Relaxed crystal structures

Sc2N (R-3m), relaxed in rev-vdW-DF2:
{"group": "R-3m", "cell": {"a": 3.207, "c": 15.898}, "sites": [["Sc", "6c", 0, 0, 0.2567], ["N", "3a", 0, 0, 0]]}

Nd2N (R-3m), relaxed in rev-vdW-DF2:
{"group": "R-3m", "cell": {"a": 3.626, "c": 18.836}, "sites": [["Nd", "6c", 0, 0, 0.2599], ["N", "3a", 0, 0, 0]]}
